Relaxed crystal structures

InSnI2Cl (Cm), relaxed in HSEsol:
{"group": "Cm", "cell": {"a": 8.706, "b": 9.104, "c": 5.542, "beta": 103.71}, "sites": [["In", "2a", 0, 0, 0], ["Sn", "2a", 0.3865, 0, 0.6671], ["I", "4b", 0.1338, 0.2258, 0.622], ["Cl", "2a", 0.3381, 0, 0.1942]]}

InSn2Br5 (I4/mcm), relaxed in HSEsol:
{"group": "I4/mcm", "cell": {"a": 8.197, "c": 14.322}, "sites": [["In", "4a", 0, 0, 0.25], ["Sn", "8h", 0.1713, 0.6713, 0], ["Br", "4c", 0, 0, 0], ["Br", "16l", 0.1618, 0.6618, 0.3627]]}

InSn2Cl5 (P21/c), relaxed in HSEsol:
{"group": "P2_1/c", "cell": {"a": 8.781, "b": 8.055, "c": 12.495, "beta": 89.75}, "sites": [["In", "4e", 0.5069, 0.0435, 0.1687], ["Sn", "4e", -0.0188, -0.0359, 0.1645], ["Sn", "4e", 0.2619, 0.4631, 0.9906], ["Cl", "4e", 0.9522, 0.1641, 0.3992], ["Cl", "4e", 0.2101, 0.0375, 0.9929], ["Cl", "4e", 0.5424, 0.1673, 0.4173], ["Cl", "4e", 0.2461, 0.3224, 0.2313], ["Cl", "4e", 0.7464, 0.3463, 0.176]]}

InSnCl3 (Pna21), relaxed in HSEsol:
{"group": "Pna2_1", "cell": {"a": 8.169, "b": 7.023, "c": 11.192}, "sites": [["In", "4a", 0.055, 0.9847, 0.26], ["Sn", "4a", 0.0196, 0.5061, -0.0249], ["Cl", "4a", 0.4253, 0.0907, 0.2558], ["Cl", "4a", 0.3706, 0.6723, -0.0025], ["Cl", "4a", 0.7524, 0.3393, 0.9026]]}

InSnCl5 (P21), relaxed in HSEsol:
{"group": "P2_1", "cell": {"a": 8.513, "b": 8.243, "c": 6.583, "beta": 110.66}, "sites": [["In", "2a", 0.3664, 0.72, 0.4987], ["Sn", "2a", 0.0586, 0.1817, 0.2777], ["Cl", "2a", 0.2365, -0.0449, 0.5878], ["Cl", "2a", 0.2216, 0.5094, 0.6029], ["Cl", "2a", 0.3838, 0.721, 0.1582], ["Cl", "2a", 0.6385, 0.7253, 0.7789], ["Cl", "2a", 0.0057, -0.0268, -0.0051]]}

InAlSnCl6 (Pna21), relaxed in HSEsol:
{"group": "Pna2_1", "cell": {"a": 12.186, "b": 14.234, "c": 7.081}, "sites": [["In", "4a", 0.4312, 0.1341, 0.554], ["Sn", "4a", 0.1853, 0.0925, 0.1659], ["Al", "4a", 0.3231, 0.3713, 1.1015], ["Cl", "4a", 0.3786, 0.0338, 0.2171], ["Cl", "4a", 0.2087, 0.1892, 0.4524], ["Cl", "4a", 0.2511, 0.2574, 0.9452], ["Cl", "4a", 0.4152, 0.4518, 0.897], ["Cl", "4a", 0.4454, 0.3214, 0.2928], ["Cl", "4a", 0.203, 0.4544, 0.2401]]}

InAlSnCl6 (P1), relaxed in r2SCAN:
{"group": "P1", "cell": {"a": 5.957, "b": 6.206, "c": 8.214, "alpha": 83.29, "beta": 85.26, "gamma": 91.17}, "sites": [["In", "1a", 0.477, 0.477, 0], ["Sn", "1a", 0.0488, -0.018, -0.1445], ["Al", "1a", 0.232, -0.0596, 0.4026], ["Cl", "1a", -0.0285, 0.3473, -0.0483], ["Cl", "1a", 0.4619, 0.0936, 0.835], ["Cl", "1a", 0.0481, 0.7985, 0.2249], ["Cl", "1a", 0.5172, 0.127, 0.283], ["Cl", "1a", 0.0156, 0.1578, 0.5308], ["Cl", "1a", 0.3248, 0.6875, 0.5807]]}

RbInSnCl6 (Pna21), relaxed in HSEsol:
{"group": "Pna2_1", "cell": {"a": 11.084, "b": 14.811, "c": 7.337}, "sites": [["Rb", "4a", 0.4868, 0.1531, 0.575], ["Sn", "4a", 0.1517, 0.1085, 0.1801], ["In", "4a", 0.2732, 0.4085, 0.0433], ["Cl", "4a", 0.3543, -0.0033, 0.3217], ["Cl", "4a", 0.1974, 0.1978, 0.4553], ["Cl", "4a", 0.1896, 0.2713, 0.9271], ["Cl", "4a", 0.4481, 0.4752, 0.8899], ["Cl", "4a", 0.4305, 0.32, 0.2211], ["Cl", "4a", 0.1864, 0.4768, 0.3027]]}

InAlSnCl6 (Pna21), relaxed in r2SCAN:
{"group": "Pna2_1", "cell": {"a": 15.064, "b": 13.566, "c": 7.21}, "sites": [["Sn", "4a", 0.3273, 0.1638, 0.533], ["In", "4a", 0.1386, 0.1246, 0.1295], ["Al", "4a", 0.3358, 0.3962, 0.1004], ["Cl", "4a", 0.3137, 0.0571, 0.2547], ["Cl", "4a", 0.1806, 0.2377, 0.4677], ["Cl", "4a", 0.2557, 0.2964, 0.9449], ["Cl", "4a", 0.4283, 0.4703, 0.9241], ["Cl", "4a", 0.4141, 0.318, 0.3063], ["Cl", "4a", 0.2543, 0.5009, 0.2504]]}

InAlSnCl6 (Pna21), relaxed in r2SCAN:
{"group": "Pna2_1", "cell": {"a": 10.895, "b": 13.477, "c": 7.473}, "sites": [["In", "4a", 0.3638, 0.2344, 0.565], ["Sn", "4a", 0.1779, 0.1644, 0.0916], ["Al", "4a", 0.2514, 0.4459, -0.0629], ["Cl", "4a", 0.3596, 1.0789, 0.2738], ["Cl", "4a", 0.1183, 0.2514, 0.3734], ["Cl", "4a", 0.1062, 0.3462, 0.8475], ["Cl", "4a", 0.4129, 0.4798, 0.7734], ["Cl", "4a", 0.3576, 0.311, 0.0691], ["Cl", "4a", 0.2275, 0.5253, 0.1861]]}

InAlSnCl6 (Pna21), relaxed in HSEsol:
{"group": "Pna2_1", "cell": {"a": 10.692, "b": 13.274, "c": 7.429}, "sites": [["In", "4a", 0.3599, 0.2304, 0.565], ["Sn", "4a", 0.1716, 0.1587, 0.0857], ["Al", "4a", 0.2513, 0.4415, 0.9293], ["Cl", "4a", 0.3573, 0.0729, 0.2693], ["Cl", "4a", 0.1141, 0.2465, 0.3675], ["Cl", "4a", 0.1071, 0.338, 0.8358], ["Cl", "4a", 0.4177, 0.4739, 0.7684], ["Cl", "4a", 0.3572, 0.3049, 0.0621], ["Cl", "4a", 0.2269, 0.5195, 0.1814]]}

CsInSnCl6 (Pna21), relaxed in HSEsol:
{"group": "Pna2_1", "cell": {"a": 11.391, "b": 14.755, "c": 7.426}, "sites": [["Cs", "4a", 0.4775, 0.1604, 0.56], ["Sn", "4a", 0.1524, 0.1053, 0.139], ["In", "4a", 0.2802, 0.4052, 0.0058], ["Cl", "4a", 0.3461, -0.0062, 0.2907], ["Cl", "4a", 0.1982, 0.2019, 0.399], ["Cl", "4a", 0.2098, 0.2656, 0.8811], ["Cl", "4a", 0.4481, 0.4795, 0.8587], ["Cl", "4a", 0.4386, 0.3183, 0.1734], ["Cl", "4a", 0.1927, 0.4691, 0.2644]]}

YInSnCl6 (Pna21), relaxed in r2SCAN:
{"group": "Pna2_1", "cell": {"a": 11.03, "b": 14.257, "c": 7.437}, "sites": [["In", "4a", 0.3827, 0.2379, 0.555], ["Sn", "4a", 0.176, 0.1677, 0.0703], ["Y", "4a", 0.2501, 0.4563, 0.9289], ["Cl", "4a", 0.3677, 0.0885, 0.2443], ["Cl", "4a", 0.128, 0.2483, 0.3623], ["Cl", "4a", 0.0917, 0.3377, 0.8284], ["Cl", "4a", 0.4273, 0.4983, 0.717], ["Cl", "4a", 0.3683, 0.3109, 0.0543], ["Cl", "4a", 0.2096, 0.5497, 0.2124]]}

InGaSnCl6 (Pna21), relaxed in HSEsol:
{"group": "Pna2_1", "cell": {"a": 12.19, "b": 14.285, "c": 7.084}, "sites": [["In", "4a", 0.4311, 0.1337, 0.554], ["Sn", "4a", 0.185, 0.0916, 0.166], ["Ga", "4a", 0.3224, 0.3709, 0.1042], ["Cl", "4a", 0.3783, 0.0329, 0.2184], ["Cl", "4a", 0.2092, 0.1888, 0.4514], ["Cl", "4a", 0.2508, 0.2553, 0.9443], ["Cl", "4a", 0.4159, 0.4526, 0.8957], ["Cl", "4a", 0.4476, 0.3211, 0.2972], ["Cl", "4a", 0.1996, 0.4543, 0.2444]]}

InAlSnCl6 (Pc), relaxed in r2SCAN:
{"group": "Pn", "cell": {"a": 14.127, "b": 5.921, "c": 7.227, "beta": 97.91}, "sites": [["In", "2a", 0.1341, 0.2832, 0.554], ["Sn", "2a", 0.0212, 0.8463, 0.1181], ["Al", "2a", 0.3216, 0.0818, 0.0677], ["Cl", "2a", 0.0107, 0.2585, 0.1906], ["Cl", "2a", 0.133, 0.7982, 0.4158], ["Cl", "2a", 0.1981, -0.108, 0.9403], ["Cl", "2a", 0.3679, 0.2742, 0.8403], ["Cl", "2a", 0.2856, 0.3171, 0.2706], ["Cl", "2a", 0.4317, 0.8614, 0.1917]]}

CsInSnCl6 (P21), relaxed in HSEsol:
{"group": "P2_1", "cell": {"a": 6.879, "b": 8.22, "c": 9.88, "beta": 91.28}, "sites": [["Cs", "2a", 0.2088, 0.03, 0.4845], ["Sn", "2a", 0.3001, -0.2063, -0.0132], ["In", "2a", 0.7526, -0.0315, 0.7678], ["Cl", "2a", 0.81, -0.0075, 0.0252], ["Cl", "2a", 0.6984, -0.058, 0.5245], ["Cl", "2a", 0.9294, 0.2277, 0.7495], ["Cl", "2a", 0.5656, 0.7038, 0.8128], ["Cl", "2a", 0.4502, 0.1238, 0.8188], ["Cl", "2a", 0.0555, 0.797, 0.7555]]}

CsInSnCl6 (P21/c), relaxed in HSEsol:
{"group": "P2_1/c", "cell": {"a": 6.795, "b": 7.614, "c": 21.1, "beta": 85.54}, "sites": [["Cs", "4e", 0.2582, 0.7236, 0.9936], ["Sn", "4e", 0.2773, 0.5796, 0.7302], ["In", "4e", 0.2228, 0.2244, 0.8638], ["Cl", "4e", 0.1675, 0.2394, 0.7462], ["Cl", "4e", 0.2556, 0.1835, 0.9777], ["Cl", "4e", 0.037, 0.4962, 0.8806], ["Cl", "4e", 0.4193, 0.9395, 0.8381], ["Cl", "4e", 0.5411, 0.3802, 0.8408], ["Cl", "4e", 0.9102, 0.034, 0.8727]]}

CsInSnCl6 (P212121), relaxed in HSEsol:
{"group": "P2_12_12_1", "cell": {"a": 6.785, "b": 7.692, "c": 20.988}, "sites": [["Cs", "4a", 0.3071, 0.9772, 0.9935], ["Sn", "4a", 0.274, 0.8237, 0.7308], ["In", "4a", 0.2501, 0.4705, 0.8636], ["Cl", "4a", 0.1665, 0.4867, 0.7459], ["Cl", "4a", 0.3101, 0.4296, 0.9776], ["Cl", "4a", 0.0686, 0.7401, 0.8808], ["Cl", "4a", 0.4395, 0.1873, 0.8379], ["Cl", "4a", 0.564, 0.6227, 0.8405], ["Cl", "4a", 0.9397, 0.2806, 0.8723]]}
